Relaxed structures from a DFT study of an adlayer of CO on Ni/Si-terminated NiSi(111)

They can include metastable forms and reference structures, such as a clean host or a free molecule. Learned potentials proposed many of the starting structures, and made any amorphous part.

A slab (C16Ni42O16Si48), relaxed in rev-vdW-DF2 with the first 51 atoms held:
122
Lattice="12.2077 0 0 -3.6401 9.4845 0 0 0 25" pbc="T T F"
Si 10.925 0.632 6
Si 5.643 3.794 6
Si 0.36 6.955 6
Ni 10.224 2.833 6.214
Ni 4.942 5.995 6.214
Ni -0.341 9.156 6.214
Si 5.426 0.475 6.349
Si 0.144 3.637 6.349
Si 7.069 6.798 6.349
Si 1.746 1.488 6.425
Si 8.671 4.65 6.425
Si 3.389 7.811 6.425
Ni 3.874 2.291 6.56
Ni -1.409 5.453 6.56
Ni 5.516 8.614 6.56
Si 8.455 1.331 6.774
Si 3.172 4.492 6.774
Si -2.11 7.654 6.774
Ni 6.365 2.25 7.511
Ni 1.083 5.412 7.511
Ni 8.008 8.573 7.511
Ni -0.119 1.743 7.78
Ni 6.806 4.905 7.78
Ni 1.523 8.066 7.78
Si 9.998 2.662 8.517
Si 4.716 5.824 8.517
Si -0.567 8.985 8.517
Ni 2.372 1.702 8.731
Ni 9.297 4.863 8.731
Ni 4.015 8.025 8.731
Si 6.102 0.357 8.942
Si 4.499 2.505 8.866
Si 0.82 3.518 8.942
Si -0.783 5.667 8.866
Si 7.745 6.68 8.942
Si 6.142 8.828 8.866
Ni 8.229 1.16 9.077
Ni 2.947 4.321 9.077
Ni -2.336 7.483 9.077
Si 0.603 0.2 9.291
Si 7.528 3.361 9.291
Si 2.246 6.522 9.291
Ni 10.721 1.119 10.028
Ni 5.438 4.28 10.028
Ni 0.156 7.441 10.028
Ni 4.236 0.612 10.296
Ni -1.046 3.773 10.296
Ni 5.879 6.934 10.296
Si 2.147 1.531 11.033
Si 9.072 4.692 11.033
Si 3.789 7.854 11.033
Ni 6.704 0.562 11.276
Si 8.856 1.401 11.338
Ni 1.401 3.708 11.264
Si 3.553 4.512 11.341
Ni 8.314 6.908 11.289
Si -1.745 7.71 11.327
Si -0.057 5.539 11.432
Si 6.805 8.732 11.419
Si 5.193 2.382 11.491
Ni 7.306 3.164 11.598
Ni 2.031 6.322 11.612
Ni 0.356 0.038 11.665
Si -0.366 2.269 11.933
Si 6.603 5.389 11.852
Si 1.328 8.562 11.853
Ni 4.479 6.286 12.498
Ni -0.816 9.454 12.546
Ni -1.944 5.782 12.611
Ni 3.281 2.644 12.711
Ni 9.665 3.135 12.692
Ni 4.944 9.014 12.726
Si 8.3 6.374 13.733
Si 6.624 0.354 13.764
Si 1.351 3.454 13.803
Si -0.999 7.468 13.753
Ni 7.349 8.581 13.757
Si 0.877 0.229 13.94
Si 4.158 4.393 13.851
Ni 0.444 5.678 13.908
Si 2.569 6.789 13.851
Si 9.451 1.14 14.047
Ni 5.62 2.559 13.993
Si 7.807 3.289 14.064
Ni 6.276 5.263 14.183
Ni 1.022 8.455 14.186
Si 3.766 1.116 14.271
Ni -0.641 2.116 14.281
Si 5.236 7.458 14.296
Si 10.379 4.491 14.401
C 3.208 5.483 15.215
C -1.994 8.296 15.196
C 9.204 5.59 15.528
C 7.359 8.159 15.493
C 0.138 1.068 15.613
C 3.476 9.458 15.624
C 1.881 2.94 15.69
C 0.24 5.691 15.701
C 5.371 2.635 15.791
C -1.196 3.27 15.758
C 9.492 0.864 15.903
C 2.819 1.597 15.872
C 8.047 3.174 15.913
C 4.363 8.137 15.907
C 6.18 5.419 15.982
C 0.976 8.448 16.002
O 3.188 5.472 16.407
O -1.971 8.211 16.38
O 6.781 0.639 16.575
O 7.436 7.924 16.621
O 1.57 3.506 16.693
O 9.11 5.792 16.687
O 0.176 0.852 16.762
O 0.055 5.837 16.823
O 5.162 2.864 16.898
O -1.207 3.271 16.933
O 9.624 0.898 17.048
O 2.89 1.134 16.976
O 4.444 7.749 17.043
O 8.116 3.209 17.062
O 6.153 5.473 17.122
O 0.999 8.381 17.14

A slab (C16Ni42O16Si48), relaxed in rev-vdW-DF2 with the first 51 atoms held:
122
Lattice="12.2077 0 0 -3.6401 9.4845 0 0 0 25" pbc="T T F"
Si 10.925 0.632 6
Si 5.643 3.794 6
Si 0.36 6.955 6
Ni 10.224 2.833 6.214
Ni 4.942 5.995 6.214
Ni -0.341 9.156 6.214
Si 5.426 0.475 6.349
Si 0.144 3.637 6.349
Si 7.069 6.798 6.349
Si 1.746 1.488 6.425
Si 8.671 4.65 6.425
Si 3.389 7.811 6.425
Ni 3.874 2.291 6.56
Ni -1.409 5.453 6.56
Ni 5.516 8.614 6.56
Si 8.455 1.331 6.774
Si 3.172 4.492 6.774
Si -2.11 7.654 6.774
Ni 6.365 2.25 7.511
Ni 1.083 5.412 7.511
Ni 8.008 8.573 7.511
Ni -0.119 1.743 7.78
Ni 6.806 4.905 7.78
Ni 1.523 8.066 7.78
Si 9.998 2.662 8.517
Si 4.716 5.824 8.517
Si -0.567 8.985 8.517
Ni 2.372 1.702 8.731
Ni 9.297 4.863 8.731
Ni 4.015 8.025 8.731
Si 6.102 0.357 8.942
Si 4.499 2.505 8.866
Si 0.82 3.518 8.942
Si -0.783 5.667 8.866
Si 7.745 6.68 8.942
Si 6.142 8.828 8.866
Ni 8.229 1.16 9.077
Ni 2.947 4.321 9.077
Ni -2.336 7.483 9.077
Si 0.603 0.2 9.291
Si 7.528 3.361 9.291
Si 2.246 6.522 9.291
Ni 10.721 1.119 10.028
Ni 5.438 4.28 10.028
Ni 0.156 7.441 10.028
Ni 4.236 0.612 10.296
Ni -1.046 3.773 10.296
Ni 5.879 6.934 10.296
Si 2.147 1.531 11.033
Si 9.072 4.692 11.033
Si 3.789 7.854 11.033
Ni 1.412 3.704 11.192
Ni 6.684 0.564 11.31
Si 3.543 4.499 11.327
Ni 8.33 6.886 11.265
Si -1.739 7.708 11.323
Si 8.848 1.351 11.379
Si -0.045 5.536 11.442
Si 5.177 2.394 11.513
Si 6.838 8.716 11.462
Ni 7.316 3.151 11.595
Ni 2.042 6.338 11.594
Ni 0.365 0.038 11.696
Si 6.638 5.362 11.83
Si -0.336 2.266 11.894
Si 1.315 8.572 11.871
Ni 4.525 6.22 12.462
Ni 9.715 3.114 12.628
Ni -1.939 5.775 12.612
Ni -0.842 9.448 12.556
Ni 4.933 8.91 12.736
Ni 3.247 2.693 12.764
Si 8.312 6.451 13.728
Si 6.579 0.373 13.829
Si 2.506 6.751 13.799
Si -1.033 7.47 13.772
Si 1.386 3.488 13.88
Si 4.136 4.427 13.902
Ni 7.381 8.733 13.88
Si 0.953 0.267 14.009
Si 9.577 1.167 13.954
Si 7.836 3.452 13.996
Ni 0.377 5.683 13.956
Ni 5.584 2.619 14.06
Si 3.773 1.129 14.243
Ni 6.322 5.198 14.191
Si 5.695 7.326 14.167
Ni 0.961 8.48 14.206
Ni -0.558 2.187 14.272
C 3.735 8.135 14.252
Si 10.314 4.47 14.4
C 3.155 5.509 15.198
C -2.018 8.284 15.238
O 4.574 7.854 15.351
C 9.159 5.62 15.529
C 0.251 1.186 15.644
C 0.14 5.686 15.735
C 7.33 8.455 15.68
C 7.235 0.704 15.759
C 8.761 1.3 15.789
C 5.304 2.763 15.844
C -1.238 3.24 15.758
C 1.774 3.3 15.759
C 8.178 2.82 15.857
C 3.049 1.191 15.95
C 6.18 5.415 15.992
C 1.05 8.344 16.018
O 3.147 5.681 16.384
O -2.018 8.154 16.422
O 6.638 0.44 16.746
O 9.466 0.855 16.715
O 9.03 5.785 16.686
O 0.29 1.017 16.802
O 7.403 8.081 16.761
O -1.244 3.246 16.933
O 7.975 3.356 16.905
O 1.736 3.487 16.898
O 0.036 5.706 16.878
O 5.101 2.908 16.965
O 2.954 1.007 17.087
O 6.031 5.627 17.104
O 0.943 8.213 17.148

A slab (C16Ni42O16Si48), relaxed in rev-vdW-DF2 with the first 51 atoms held:
122
Lattice="12.2077 0 0 -3.6401 9.4845 0 0 0 25" pbc="T T F"
Si 10.925 0.632 6
Si 5.643 3.794 6
Si 0.36 6.955 6
Ni 10.224 2.833 6.214
Ni 4.942 5.995 6.214
Ni -0.341 9.156 6.214
Si 5.426 0.475 6.349
Si 0.144 3.637 6.349
Si 7.069 6.798 6.349
Si 1.746 1.488 6.425
Si 8.671 4.65 6.425
Si 3.389 7.811 6.425
Ni 3.874 2.291 6.56
Ni -1.409 5.453 6.56
Ni 5.516 8.614 6.56
Si 8.455 1.331 6.774
Si 3.172 4.492 6.774
Si -2.11 7.654 6.774
Ni 6.365 2.25 7.511
Ni 1.083 5.412 7.511
Ni 8.008 8.573 7.511
Ni -0.119 1.743 7.78
Ni 6.806 4.905 7.78
Ni 1.523 8.066 7.78
Si 9.998 2.662 8.517
Si 4.716 5.824 8.517
Si -0.567 8.985 8.517
Ni 2.372 1.702 8.731
Ni 9.297 4.863 8.731
Ni 4.015 8.025 8.731
Si 6.102 0.357 8.942
Si 4.499 2.505 8.866
Si 0.82 3.518 8.942
Si -0.783 5.667 8.866
Si 7.745 6.68 8.942
Si 6.142 8.828 8.866
Ni 8.229 1.16 9.077
Ni 2.947 4.321 9.077
Ni -2.336 7.483 9.077
Si 0.603 0.2 9.291
Si 7.528 3.361 9.291
Si 2.246 6.522 9.291
Ni 10.721 1.119 10.028
Ni 5.438 4.28 10.028
Ni 0.156 7.441 10.028
Ni 4.236 0.612 10.296
Ni -1.046 3.773 10.296
Ni 5.879 6.934 10.296
Si 2.147 1.531 11.033
Si 9.072 4.692 11.033
Si 3.789 7.854 11.033
Ni 6.707 0.562 11.277
Si 8.857 1.399 11.338
Ni 1.405 3.709 11.265
Si 3.557 4.511 11.342
Ni 8.317 6.908 11.288
Si -1.742 7.707 11.328
Si -0.053 5.539 11.429
Si 6.81 8.731 11.417
Si 5.197 2.382 11.487
Ni 7.309 3.163 11.601
Ni 2.034 6.321 11.613
Ni 0.36 0.036 11.665
Si -0.36 2.268 11.93
Si 6.608 5.389 11.851
Si 1.333 8.56 11.851
Ni 4.487 6.285 12.496
Ni -0.808 9.452 12.543
Ni -1.937 5.777 12.611
Ni 3.288 2.64 12.71
Ni 9.674 3.129 12.688
Ni 4.952 9.009 12.724
Si 8.309 6.374 13.732
Si -0.985 7.462 13.749
Si 6.636 0.347 13.767
Si 1.363 3.447 13.807
Si 4.17 4.389 13.849
Ni 7.363 8.582 13.754
Si 0.896 0.223 13.94
Ni 0.462 5.673 13.898
Si 2.583 6.786 13.852
Si 9.468 1.133 14.043
Ni 5.635 2.555 13.989
Si 7.822 3.291 14.065
Ni 6.288 5.258 14.183
Ni 1.034 8.451 14.186
Si 3.78 1.112 14.267
Ni -0.621 2.103 14.277
Si 5.256 7.453 14.292
Si 10.378 4.487 14.4
C 3.225 5.481 15.216
C -1.973 8.292 15.196
C 9.217 5.589 15.53
C 7.382 8.158 15.49
C 0.156 1.067 15.616
C 3.494 9.449 15.627
C 1.901 2.939 15.694
C -1.179 3.268 15.748
C 0.258 5.685 15.691
C 5.391 2.631 15.787
C 9.513 0.859 15.899
C 2.84 1.594 15.872
C 8.069 3.163 15.911
C 4.389 8.13 15.905
C 6.201 5.412 15.984
C 0.989 8.444 16.002
O 3.209 5.471 16.408
O -1.947 8.208 16.381
O 6.799 0.628 16.579
O 7.461 7.92 16.616
O 1.594 3.503 16.699
O 9.127 5.79 16.689
O 0.198 0.851 16.765
O 0.076 5.831 16.814
O 5.184 2.86 16.894
O -1.184 3.27 16.924
O 9.647 0.891 17.044
O 2.913 1.13 16.975
O 4.478 7.744 17.041
O 8.141 3.198 17.06
O 6.183 5.466 17.124
O 1.011 8.377 17.14

A slab (C16Ni42O16Si48), relaxed in rev-vdW-DF2 with the first 51 atoms held:
122
Lattice="12.2077 0 0 -3.6401 9.4845 0 0 0 25" pbc="T T F"
Si 10.925 0.632 6
Si 5.643 3.794 6
Si 0.36 6.955 6
Ni 10.224 2.833 6.214
Ni 4.942 5.995 6.214
Ni -0.341 9.156 6.214
Si 5.426 0.475 6.349
Si 0.144 3.637 6.349
Si 7.069 6.798 6.349
Si 1.746 1.488 6.425
Si 8.671 4.65 6.425
Si 3.389 7.811 6.425
Ni 3.874 2.291 6.56
Ni -1.409 5.453 6.56
Ni 5.516 8.614 6.56
Si 8.455 1.331 6.774
Si 3.172 4.492 6.774
Si -2.11 7.654 6.774
Ni 6.365 2.25 7.511
Ni 1.083 5.412 7.511
Ni 8.008 8.573 7.511
Ni -0.119 1.743 7.78
Ni 6.806 4.905 7.78
Ni 1.523 8.066 7.78
Si 9.998 2.662 8.517
Si 4.716 5.824 8.517
Si -0.567 8.985 8.517
Ni 2.372 1.702 8.731
Ni 9.297 4.863 8.731
Ni 4.015 8.025 8.731
Si 6.102 0.357 8.942
Si 4.499 2.505 8.866
Si 0.82 3.518 8.942
Si -0.783 5.667 8.866
Si 7.745 6.68 8.942
Si 6.142 8.828 8.866
Ni 8.229 1.16 9.077
Ni 2.947 4.321 9.077
Ni -2.336 7.483 9.077
Si 0.603 0.2 9.291
Si 7.528 3.361 9.291
Si 2.246 6.522 9.291
Ni 10.721 1.119 10.028
Ni 5.438 4.28 10.028
Ni 0.156 7.441 10.028
Ni 4.236 0.612 10.296
Ni -1.046 3.773 10.296
Ni 5.879 6.934 10.296
Si 2.147 1.531 11.033
Si 9.072 4.692 11.033
Si 3.789 7.854 11.033
Ni 6.708 0.589 11.255
Si 8.861 1.408 11.328
Ni 1.381 3.706 11.28
Ni 8.317 6.899 11.322
Si 3.534 4.5 11.351
Si -1.743 7.704 11.371
Si 6.81 8.726 11.404
Si 5.196 2.389 11.514
Ni 7.328 3.173 11.547
Si -0.09 5.536 11.453
Ni 2.011 6.349 11.588
Ni 0.353 0.032 11.672
Si -0.388 2.25 11.929
Si 6.631 5.378 11.87
Si 1.343 8.599 11.854
Ni 4.53 6.223 12.467
Ni -0.75 9.447 12.532
Ni 3.268 2.631 12.73
Ni 9.609 3.124 12.732
Ni -1.961 5.821 12.694
Ni 4.889 8.941 12.691
Si 6.744 0.69 13.596
Si 2.512 6.772 13.731
Ni 7.251 8.787 13.71
Si 1.297 3.364 13.834
Si -0.743 7.513 13.783
Si 0.915 0.111 13.938
Si 4.126 4.355 13.881
Ni 0.397 5.571 13.923
Si 7.716 3.315 14.03
Si 8.39 6.143 14.008
Si 9.367 1.119 14.058
Ni 6.246 5.201 14.239
Si 5.468 7.42 14.249
Ni -0.689 1.981 14.269
Ni 5.512 2.553 14.276
C 3.391 8.396 14.298
Si 3.594 1.16 14.356
Si -1.609 4.362 14.386
Ni 1.252 8.754 14.354
C 3.13 5.496 15.103
C 7.739 7.655 15.172
C -1.801 8.222 15.219
O 4.278 8.073 15.359
C 0.049 0.858 15.573
C 9.367 5.333 15.635
C 1.778 2.943 15.746
C 0.289 5.771 15.716
C 10.994 3.07 15.794
C 9.308 0.544 15.867
C 8.032 2.992 15.864
C 2.674 1.621 15.966
C 6.084 5.33 16.03
C 5.327 2.484 16.068
C 1.245 8.68 16.168
O 3.139 5.628 16.298
O 7.683 7.67 16.362
O -1.82 8.146 16.402
O 0.045 0.612 16.719
O 1.456 3.567 16.715
O 9.315 5.524 16.798
O 0.107 6.007 16.824
O 9.443 0.428 17.002
O 8.093 2.962 17.015
O 10.922 3.045 16.965
O 2.759 1.15 17.071
O 5.301 2.444 17.214
O 6.031 5.393 17.171
O 1.391 8.654 17.298
C 7.17 0.581 19.281
O 7.208 0.509 20.411

A slab (C16Ni42O16Si48), relaxed in rev-vdW-DF2 with the first 51 atoms held:
122
Lattice="12.2077 0 0 -3.6401 9.4845 0 0 0 25" pbc="T T F"
Si 10.925 0.632 6
Si 5.643 3.794 6
Si 0.36 6.955 6
Ni 10.224 2.833 6.214
Ni 4.942 5.995 6.214
Ni -0.341 9.156 6.214
Si 5.426 0.475 6.349
Si 0.144 3.637 6.349
Si 7.069 6.798 6.349
Si 1.746 1.488 6.425
Si 8.671 4.65 6.425
Si 3.389 7.811 6.425
Ni 3.874 2.291 6.56
Ni -1.409 5.453 6.56
Ni 5.516 8.614 6.56
Si 8.455 1.331 6.774
Si 3.172 4.492 6.774
Si -2.11 7.654 6.774
Ni 6.365 2.25 7.511
Ni 1.083 5.412 7.511
Ni 8.008 8.573 7.511
Ni -0.119 1.743 7.78
Ni 6.806 4.905 7.78
Ni 1.523 8.066 7.78
Si 9.998 2.662 8.517
Si 4.716 5.824 8.517
Si -0.567 8.985 8.517
Ni 2.372 1.702 8.731
Ni 9.297 4.863 8.731
Ni 4.015 8.025 8.731
Si 6.102 0.357 8.942
Si 4.499 2.505 8.866
Si 0.82 3.518 8.942
Si -0.783 5.667 8.866
Si 7.745 6.68 8.942
Si 6.142 8.828 8.866
Ni 8.229 1.16 9.077
Ni 2.947 4.321 9.077
Ni -2.336 7.483 9.077
Si 0.603 0.2 9.291
Si 7.528 3.361 9.291
Si 2.246 6.522 9.291
Ni 10.721 1.119 10.028
Ni 5.438 4.28 10.028
Ni 0.156 7.441 10.028
Ni 4.236 0.612 10.296
Ni -1.046 3.773 10.296
Ni 5.879 6.934 10.296
Si 2.147 1.531 11.033
Si 9.072 4.692 11.033
Si 3.789 7.854 11.033
Ni 6.705 0.566 11.197
Ni 1.409 3.705 11.225
Ni 8.342 6.882 11.3
Si -1.718 7.677 11.347
Si 8.861 1.378 11.378
Si 3.563 4.552 11.39
Si -0.036 5.553 11.425
Si 6.829 8.716 11.444
Si 5.173 2.412 11.521
Ni 7.329 3.17 11.627
Ni -3.262 9.48 11.598
Ni 2.039 6.385 11.668
Si -0.376 2.207 11.821
Si 6.57 5.358 11.84
Si 1.281 8.605 11.878
Ni 2.834 0.025 12.533
Ni 4.526 6.307 12.548
Ni 9.729 3.116 12.654
Ni -1.91 5.698 12.658
Ni 4.957 8.959 12.724
Ni 3.203 2.724 12.777
Si 6.577 0.392 13.465
Si 8.179 6.561 13.603
Si 1.02 0.473 13.83
Si 1.25 3.447 13.751
Si -1.037 7.592 13.756
Ni 7.523 8.886 13.793
Ni 6.079 2.578 13.886
Ni 0.488 5.775 13.859
Si 2.655 6.677 13.858
Si 9.378 1.1 14.098
Ni -0.66 2.013 14.148
Si 8.078 3.736 14.072
Si 4.251 4.136 14.236
Si -1.177 4.248 14.223
Ni 6.321 5.256 14.21
Si 5.683 7.468 14.239
Ni 0.853 8.752 14.309
Si 3.653 1.406 14.495
C -2.539 6.986 14.819
C 2.822 8.374 14.775
C 3.303 5.543 15.323
C 2.033 0.811 15.53
C 7.885 8.703 15.548
C 6.313 2.007 15.563
C 0.482 6.096 15.624
C 1.44 3.466 15.67
C 3.966 2.879 15.867
C 8.793 3.796 15.94
C 9.033 0.404 15.97
C 11.48 1.872 15.953
C 10.312 4.22 16.033
C 6.177 5.219 16.025
O -2.441 6.641 15.984
C 5.398 8.232 16.033
O 3.175 8.482 15.954
C 0.628 8.89 16.107
O 3.315 5.738 16.496
O 6.397 1.6 16.633
O 1.803 0.652 16.682
O 8.126 8.526 16.657
O 1.38 3.608 16.807
O 0.554 6.23 16.76
O 8.174 3.612 16.949
O 8.953 0.982 17.005
O 4.004 2.965 17.04
O -0.663 1.75 17.087
O -1.387 4.379 17.108
O 5.503 7.736 17.112
O 6.034 5.114 17.15
O 0.61 9.033 17.24

A slab (C18Ni42O18Si48), relaxed in rev-vdW-DF2 with the first 51 atoms held:
126
Lattice="12.2077 0 0 -3.6401 9.4845 0 0 0 25" pbc="T T F"
Si 10.925 0.632 6
Si 5.643 3.794 6
Si 0.36 6.955 6
Ni 10.224 2.833 6.214
Ni 4.942 5.995 6.214
Ni -0.341 9.156 6.214
Si 5.426 0.475 6.349
Si 0.144 3.637 6.349
Si 7.069 6.798 6.349
Si 1.746 1.488 6.425
Si 8.671 4.65 6.425
Si 3.389 7.811 6.425
Ni 3.874 2.291 6.56
Ni -1.409 5.453 6.56
Ni 5.516 8.614 6.56
Si 8.455 1.331 6.774
Si 3.172 4.492 6.774
Si -2.11 7.654 6.774
Ni 6.365 2.25 7.511
Ni 1.083 5.412 7.511
Ni 8.008 8.573 7.511
Ni -0.119 1.743 7.78
Ni 6.806 4.905 7.78
Ni 1.523 8.066 7.78
Si 9.998 2.662 8.517
Si 4.716 5.824 8.517
Si -0.567 8.985 8.517
Ni 2.372 1.702 8.731
Ni 9.297 4.863 8.731
Ni 4.015 8.025 8.731
Si 6.102 0.357 8.942
Si 4.499 2.505 8.866
Si 0.82 3.518 8.942
Si -0.783 5.667 8.866
Si 7.745 6.68 8.942
Si 6.142 8.828 8.866
Ni 8.229 1.16 9.077
Ni 2.947 4.321 9.077
Ni -2.336 7.483 9.077
Si 0.603 0.2 9.291
Si 7.528 3.361 9.291
Si 2.246 6.522 9.291
Ni 10.721 1.119 10.028
Ni 5.438 4.28 10.028
Ni 0.156 7.441 10.028
Ni 4.236 0.612 10.296
Ni -1.046 3.773 10.296
Ni 5.879 6.934 10.296
Si 2.147 1.531 11.033
Si 9.072 4.692 11.033
Si 3.789 7.854 11.033
Ni 6.672 0.577 11.343
Ni 1.399 3.752 11.286
Si 3.55 4.528 11.34
Si 8.841 1.3 11.389
Si 5.171 2.4 11.392
Ni 8.316 6.915 11.373
Si -1.696 7.703 11.435
Si 6.805 8.722 11.357
Ni 7.326 3.116 11.54
Si -0.104 5.593 11.5
Ni 0.404 0.009 11.57
Ni 2.036 6.353 11.585
Si 6.62 5.342 11.827
Si -0.293 2.235 11.863
Si 1.233 8.542 11.864
Ni 9.79 3.059 12.526
Ni 4.538 6.209 12.488
Ni 3.281 2.63 12.642
Ni -0.863 9.445 12.729
Ni -2.016 5.82 12.758
Ni 4.902 8.846 12.771
Ni 7.506 8.513 13.514
Ni 5.901 2.44 13.644
Si 1.105 3.782 13.653
Si 6.642 0.257 13.778
Si 0.835 0.577 13.799
Si 9.859 1.043 13.819
Si 7.91 3.486 13.791
Si 4.374 4.285 13.82
Ni 0.741 6.015 13.78
Si 8.179 6.415 13.833
Si 2.851 7.032 13.776
Ni -0.568 2.386 14.235
Ni 6.36 5.165 14.174
Ni 1.116 8.597 14.234
Si -1 7.656 14.336
Si 3.516 1.277 14.509
Si -1.647 4.346 14.513
C 3.192 3.154 14.685
C 8.678 0.023 14.804
C -2.019 6.155 14.819
Si 5.7 7.719 14.783
O 1.963 3.534 15.142
C 8.33 9.028 15.091
O 7.457 0.371 15.321
C 5.756 2.291 15.432
O 8.929 6.366 15.395
C 8.993 3.586 15.492
C 3.961 6.937 15.47
C 0.771 5.796 15.558
C -0.534 2.33 16.042
C 6.361 5.085 15.97
C 1.437 8.685 16.011
C 2.549 0.658 16.1
C -1.259 8.56 16.11
O 8.216 9.006 16.28
O 5.785 2.243 16.582
O 8.759 3.188 16.588
O 3.661 6.551 16.558
O 0.801 5.709 16.702
C 6.295 7.865 16.727
O 2.199 1.309 17.048
O 6.422 4.987 17.11
O -1.428 7.97 17.138
O 1.698 8.74 17.124
O -0.539 2.364 17.184
O 6.078 7.929 17.842
C 3.359 3.882 18.047
C 10.111 5.269 18.223
C 7.962 1.038 18.699
O 2.671 3.998 18.941
O 9.365 5.651 18.987
O 7.345 1.706 19.375
C 3.17 0.103 19.709
O -1.415 9.459 20.324

A slab (C18Ni42O18Si48), relaxed in rev-vdW-DF2 with the first 51 atoms held:
126
Lattice="12.2077 0 0 -3.6401 9.4845 0 0 0 25" pbc="T T F"
Si 10.925 0.632 6
Si 5.643 3.794 6
Si 0.36 6.955 6
Ni 10.224 2.833 6.214
Ni 4.942 5.995 6.214
Ni -0.341 9.156 6.214
Si 5.426 0.475 6.349
Si 0.144 3.637 6.349
Si 7.069 6.798 6.349
Si 1.746 1.488 6.425
Si 8.671 4.65 6.425
Si 3.389 7.811 6.425
Ni 3.874 2.291 6.56
Ni -1.409 5.453 6.56
Ni 5.516 8.614 6.56
Si 8.455 1.331 6.774
Si 3.172 4.492 6.774
Si -2.11 7.654 6.774
Ni 6.365 2.25 7.511
Ni 1.083 5.412 7.511
Ni 8.008 8.573 7.511
Ni -0.119 1.743 7.78
Ni 6.806 4.905 7.78
Ni 1.523 8.066 7.78
Si 9.998 2.662 8.517
Si 4.716 5.824 8.517
Si -0.567 8.985 8.517
Ni 2.372 1.702 8.731
Ni 9.297 4.863 8.731
Ni 4.015 8.025 8.731
Si 6.102 0.357 8.942
Si 4.499 2.505 8.866
Si 0.82 3.518 8.942
Si -0.783 5.667 8.866
Si 7.745 6.68 8.942
Si 6.142 8.828 8.866
Ni 8.229 1.16 9.077
Ni 2.947 4.321 9.077
Ni -2.336 7.483 9.077
Si 0.603 0.2 9.291
Si 7.528 3.361 9.291
Si 2.246 6.522 9.291
Ni 10.721 1.119 10.028
Ni 5.438 4.28 10.028
Ni 0.156 7.441 10.028
Ni 4.236 0.612 10.296
Ni -1.046 3.773 10.296
Ni 5.879 6.934 10.296
Si 2.147 1.531 11.033
Si 9.072 4.692 11.033
Si 3.789 7.854 11.033
Ni 6.673 0.587 11.287
Ni 1.406 3.749 11.326
Ni 8.312 6.902 11.318
Si 8.842 1.387 11.355
Si 3.597 4.548 11.413
Si -0.108 5.563 11.429
Si -1.721 7.677 11.36
Si 6.802 8.729 11.426
Si 5.163 2.416 11.469
Ni 7.299 3.17 11.584
Ni 2.039 6.323 11.579
Ni -3.258 9.473 11.565
Si -0.338 2.203 11.824
Si 1.317 8.536 11.841
Si 6.549 5.369 11.85
Ni -0.784 9.43 12.538
Ni 9.784 3.132 12.554
Ni 3.258 2.675 12.725
Ni -2.028 5.793 12.707
Ni 4.477 6.301 12.658
Ni 4.895 8.992 12.68
Si 6.399 0.413 13.667
Si 1.206 3.386 13.711
Ni 0.627 5.63 13.706
Si 8.144 6.612 13.717
Ni 7.52 8.838 13.709
Si 0.997 0.356 13.837
Ni 5.859 2.651 13.773
Si 2.59 6.821 13.814
Si 9.596 1.187 13.894
Si 7.946 3.594 13.853
Si -0.943 7.488 13.902
Ni -0.596 2.103 14.168
Ni 6.363 5.326 14.196
Ni 1.035 8.509 14.217
Si 4.213 4.562 14.336
Si 3.707 1.227 14.448
Si -1.557 4.442 14.482
Si 5.198 7.62 14.506
C 8.441 0.008 14.734
C 3.204 3.042 14.747
C -2.036 6.285 14.8
O 7.198 0.338 15.205
O 1.941 3.259 15.284
O 8.923 6.58 15.282
C 2.133 0.547 15.545
C 0.644 5.553 15.497
C 7.48 8.715 15.501
C 5.904 2.538 15.569
C 9.106 3.752 15.562
C -0.544 2.161 15.975
C 3.789 5.497 16.045
C 6.595 5.45 15.992
C 1.086 8.528 16.031
C 4.151 7.024 16.068
O 0.666 5.547 16.647
O 7.53 8.694 16.65
O 1.904 0.286 16.674
O 5.966 2.511 16.716
O 8.879 3.515 16.699
O 3.379 4.941 17.029
O 3.92 7.697 17.044
O -0.471 2.211 17.115
O 6.756 5.54 17.122
O 1.113 8.588 17.172
C -1.986 7.021 18.04
C 8.674 0.799 18.051
O 3.441 2.152 18.61
O 7.984 0.829 18.95
O -2.709 7.219 18.89
C 2.478 2.618 18.987
C -1.378 3.939 19.603
C 3.645 6.336 19.788
O 2.558 6.598 19.979
O 10.633 3.007 20.217
